Y6BSe3S2 (C2/m)

The starting structure is a guess, made by putting other elements into another crystal's structure, and relaxing or resizing it with learned potentials.

How was it computed?
We optimised the atoms and lattice with plane-wave r2SCAN in our DFT code, keeping the symmetry. We then ran the hybrid HSE06 (our DFT code) on the result. For comparison we relaxed it with PBEsol (our DFT code) and the machine-learned potential MACE-MPA-0.

Computing times, on virtual CPUs of a shared AMD EPYC server
Method | k-points | One run
r2SCAN (our DFT code) | 6×6×5 | 1.9 min on 1 CPU
r2SCAN (VASP) | 6×6×5 | not given
PBEsol (our DFT code) | 6×6×5 | 70 s on 1 CPU
r2SCAN (our DFT code, second run) | 6×6×5 | 2.1 min on 2 CPUs
MVS (VASP) | 6×6×5 | not given
HSE06 (our DFT code) | 6×6×5 | 93 s on 8 CPUs
HISS (our DFT code) | 6×6×5 | 1.7 min on 8 CPUs
MACE-MPA-0 | n/a | under 1 s on 1 CPU
One run is the wall time to compute the 12-atom cell from scratch, at fixed geometry with those k-points, plus any analysis of its bands, orbitals and charges, which differs between methods.

The formation energy's elemental references include the S8 molecule. HSE06 tends to make a metal's bands too wide and its moments too large, so a GGA is often nearer to measurement. The density of states is a broadened average over interpolated bands, and can be 20% or more from the value at the Fermi level itself.

Where are the atoms?
The crystal is monoclinic (C2/m). Its primitive cell in extended XYZ format, in Å:
12
Lattice="3.4313 -5.9384 -0.0014 3.4313 5.9384 -0.0014 -2.2759 0 6.6025" pbc="T T T"
B 0 0 0
S 3.431 -1.97 -0.001
S 3.431 1.97 -0.001
Se 2.293 0 3.3
Se 2.293 -3.893 3.3
Se 2.293 3.893 3.3
Y -0.144 0 5.12
Y 4.731 0 1.48
Y 1.071 1.851 1.464
Y 3.516 -1.851 5.136
Y 3.516 1.851 5.136
Y 1.071 -1.851 1.464

What does the calculation predict?
Property | r2SCAN | HSE06 | PBEsol | MACE-MPA-0
Formation energy (eV/atom) | −1.965 | n/a | −1.782 | −1.703
Volume per atom (Å³) | 22.42 | n/a | 21.55 | 22.46
Bulk modulus (GPa) | n/a | n/a | 88 | 73
Density of states within 0.4 eV of E_F (states/eV per atom) | 0.34 | 0.30 | 0.34 | n/a
Shear modulus (GPa) | n/a | n/a | 56 | 47
Debye temperature from elasticity (K) | n/a | n/a | 380 | 353

It has no band gap in r2SCAN, and the states at the Fermi level are mainly Y d. It has none in HSE06 or HISS either.

What is known of its stability?
At 0 K, PBEsol finds no imaginary vibration at the zone centre.